Relaxed structures: I-42d CuAlS2(110) on Pm-3m Rb3AuO(110)

2 cells of CuAlS2(110) on 2 of Rb3AuO(110), with [1-10] along [1-10]; the film is strained by +4.6% and +3.5% in the plane and −3.1% along its normal. The learned potential PET-MAD placed the film on the substrate, for up to three pairs of terminations. DFT then relaxed up to 6 Å on each side of the interface, with the rest of the substrate held and the rest of the film rigid, and the same atoms of each slab alone.

The interface (20 Al, 12 Au, 20 Cu, 12 O, 36 Rb and 40 S atoms), relaxed in r2SCAN+rVV10:
140
Lattice="0 7.7249 0 -10.9247 0 0 0 0 56" pbc="T T F"
Rb -8.191 2.153 7.577
Rb -2.729 2.153 7.577
O -8.199 0.12 9.04
O -2.737 0.12 9.04
Rb -10.922 7.263 8.989
Rb -5.46 7.263 8.989
Au -5.463 3.554 9.338
Au -0.001 3.554 9.338
Rb -8.194 5.566 10.753
Rb -2.731 5.566 10.753
Rb -8.19 1.661 11.257
Rb -2.727 1.661 11.257
Au -5.462 0 12.914
Au 0 0 12.914
O -8.194 3.862 12.914
Rb -5.462 3.862 12.914
O -2.731 3.862 12.914
Rb 0 3.862 12.914
Rb -8.194 1.931 14.846
Rb -2.731 1.931 14.846
Rb -8.194 5.794 14.846
Rb -2.731 5.794 14.846
O -8.194 0 16.777
Rb -5.462 0 16.777
O -2.731 0 16.777
Rb 0 0 16.777
Au -5.462 3.862 16.777
Au 0 3.862 16.777
Rb -8.194 1.931 18.708
Rb -2.731 1.931 18.708
Rb -8.194 5.794 18.708
Rb -2.731 5.794 18.708
Au -5.462 0 20.639
Au 0 0 20.639
O -8.194 3.862 20.639
Rb -5.462 3.862 20.639
O -2.731 3.862 20.639
Rb 0 3.862 20.639
Rb -8.194 1.931 22.571
Rb -2.731 1.931 22.571
Rb -8.194 5.794 22.571
Rb -2.731 5.794 22.571
O -8.194 0 24.502
Rb -5.462 0 24.502
O -2.731 0 24.502
Rb 0 0 24.502
Au -5.462 3.862 24.502
Au 0 3.862 24.502
Rb -8.171 5.534 26.209
Rb -2.731 5.553 26.253
Rb -8.186 1.655 26.783
Rb -2.733 1.683 26.782
Au -5.475 7.398 27.983
Au -0.027 7.372 27.976
O -8.16 3.941 28.301
O -2.699 3.955 28.358
Rb -10.891 3.426 28.712
Rb -5.434 3.407 28.773
Rb -8.263 6.047 29.812
Rb -2.765 6.069 29.892
S -10.897 1.449 31.589
S -5.502 5.29 31.693
S -5.368 1.343 31.91
S -10.857 5.204 31.957
Cu -6.335 3.347 32.415
Cu -0.785 7.297 32.444
Al -0.749 3.189 32.686
Al -6.148 7.107 32.791
Cu -9.75 1.571 33.553
S -2.785 3.424 33.65
Cu -4.235 5.479 33.592
S -8.269 7.272 33.635
Al -3.983 1.475 33.679
S -8.174 3.384 33.747
Al -9.444 5.317 33.726
S -2.676 7.273 33.726
Cu -1.21 3.348 35.376
Cu -6.657 7.227 35.361
S -5.365 1.458 35.525
Al -6.717 3.318 35.515
S -10.845 5.306 35.539
Al -1.25 7.184 35.518
S -10.876 1.357 35.579
S -5.415 5.215 35.586
Al -9.421 1.395 37.34
Cu -3.931 1.39 37.332
S -8.099 3.285 37.318
Cu -9.394 5.253 37.332
Al -3.959 5.258 37.34
S -2.636 7.148 37.318
S -2.645 3.365 37.362
S -8.107 7.228 37.362
S -10.84 1.433 39.125
Cu -6.664 3.318 39.149
Al -1.226 3.327 39.145
S -5.378 5.295 39.125
Al -6.688 7.19 39.145
Cu -1.202 7.181 39.149
S -5.366 1.354 39.167
S -10.828 5.217 39.167
Cu -9.394 1.39 40.948
S -2.636 3.285 40.934
Cu -3.931 5.253 40.948
S -8.099 7.148 40.934
Al -3.959 1.395 40.957
S -8.107 3.365 40.978
Al -9.421 5.258 40.957
S -2.645 7.228 40.978
S -5.378 1.433 42.741
S -10.84 5.295 42.741
S -10.828 1.354 42.783
Al -6.688 3.327 42.761
Cu -1.202 3.318 42.765
S -5.366 5.217 42.783
Cu -6.664 7.181 42.765
Al -1.226 7.19 42.761
S -8.146 3.284 44.525
S -2.683 7.146 44.525
Al -9.444 1.371 44.593
S -2.638 3.357 44.567
Al -3.981 5.234 44.593
S -8.1 7.22 44.567
Cu -3.944 1.405 44.686
Cu -9.406 5.268 44.686
S -10.893 1.421 46.353
S -5.469 1.443 46.438
Al -1.213 3.362 46.386
S -5.431 5.284 46.353
S -0.006 5.306 46.438
Al -6.675 7.225 46.386
Cu -6.977 3.483 46.514
Cu -1.515 7.345 46.514
Al -3.509 1.255 47.526
Al -8.971 5.117 47.526
Cu -9.032 1.434 47.649
Cu -3.57 5.296 47.649
S -2.634 3.244 48.118
S -8.096 7.106 48.118
S -8.162 3.332 48.436
S -2.7 7.195 48.436

The strained slab of I-42d CuAlS2(110) alone (20 Al, 20 Cu and 40 S atoms), relaxed in r2SCAN+rVV10:
80
Lattice="0 7.7249 0 -10.9247 0 0 0 0 30.24" pbc="T T F"
S -10.848 1.423 6.73
S -5.386 5.286 6.73
S -5.349 1.349 7.018
S -10.811 5.212 7.018
Cu -6.299 3.397 7.482
Cu -0.836 7.26 7.482
Al -0.775 3.219 7.601
Al -6.237 7.082 7.601
Cu -9.645 1.563 8.647
Cu -4.182 5.426 8.647
S -2.716 3.389 8.727
S -8.179 7.252 8.727
Al -3.942 1.45 8.766
S -8.139 3.381 8.813
Al -9.404 5.312 8.766
S -2.676 7.244 8.812
Cu -1.218 3.364 10.508
Cu -6.68 7.226 10.508
S -10.851 1.368 10.637
S -5.349 1.451 10.59
Al -6.695 3.325 10.583
S -5.388 5.23 10.637
S -10.811 5.314 10.59
Al -1.232 7.188 10.583
Al -9.404 1.406 12.408
Cu -3.915 1.401 12.4
S -8.082 3.296 12.386
S -2.628 3.376 12.43
Cu -9.377 5.263 12.4
Al -3.942 5.268 12.408
S -8.091 7.238 12.43
S -2.62 7.158 12.386
S -10.823 1.444 14.192
S -5.349 1.365 14.235
Cu -6.647 3.329 14.217
Al -1.209 3.338 14.212
S -10.812 5.227 14.235
S -5.361 5.306 14.192
Al -6.671 7.2 14.212
Cu -1.185 7.191 14.217
Cu -9.377 1.401 16.016
Al -3.942 1.406 16.025
S -2.62 3.296 16.002
S -8.091 3.376 16.046
Al -9.404 5.268 16.025
Cu -3.915 5.263 16.016
S -8.082 7.158 16.002
S -2.628 7.238 16.046
S -5.361 1.444 17.809
Al -6.671 3.338 17.829
Cu -1.185 3.329 17.833
S -10.823 5.306 17.809
Cu -6.647 7.191 17.833
Al -1.209 7.2 17.829
S -10.812 1.365 17.851
S -5.349 5.227 17.851
S -8.129 3.294 19.593
S -2.621 3.368 19.635
S -8.083 7.23 19.635
S -2.667 7.157 19.593
Al -9.427 1.382 19.661
Al -3.964 5.245 19.661
Cu -3.927 1.416 19.754
Cu -9.39 5.278 19.754
S -10.876 1.432 21.42
S -5.414 5.294 21.42
S -5.452 1.454 21.506
Al -1.196 3.373 21.454
S -10.914 5.316 21.506
Al -6.659 7.236 21.454
Cu -6.96 3.494 21.581
Cu -1.498 7.356 21.581
Al -3.492 1.265 22.594
Al -8.954 5.128 22.594
Cu -9.015 1.444 22.716
Cu -3.553 5.306 22.716
S -2.617 3.254 23.186
S -8.079 7.117 23.186
S -8.145 3.343 23.504
S -2.683 7.205 23.504
